Relaxed structures from a DFT study of gaseous CoClBr2; name: dibromochlorocobalt

They can include metastable forms and fragments. An ion may have rearranged or come apart. Learned potentials proposed many of the starting structures.

The neutral form of CoClBr2 (2 Br, 1 Cl and 1 Co atoms, quintet), relaxed in ωB97X-D3(BJ):
4
pbc="F F F"
Co -0.013 -0.041 -0.017
Cl -0.629 -1.915 -0.687
Br -0.812 1.816 -0.938
Br 1.454 0.14 1.642

The cation of CoClBr2 (2 Br, 1 Cl and 1 Co atoms, charge +1, quartet), relaxed in ωB97X-D3(BJ):
4
pbc="F F F"
Co -0.214 -0.544 -0.211
Cl -0.915 -2.364 -0.888
Br 0.088 1.982 -0.354
Br 1.041 0.926 1.453

The anion of CoClBr2 (2 Br, 1 Cl and 1 Co atoms, charge -1, quartet), relaxed in ωB97X-D3(BJ):
4
pbc="F F F"
Co 0.049 -0.037 -0.069
Cl -0.692 -2.023 -0.703
Br -0.9 1.924 -0.98
Br 1.543 0.135 1.751
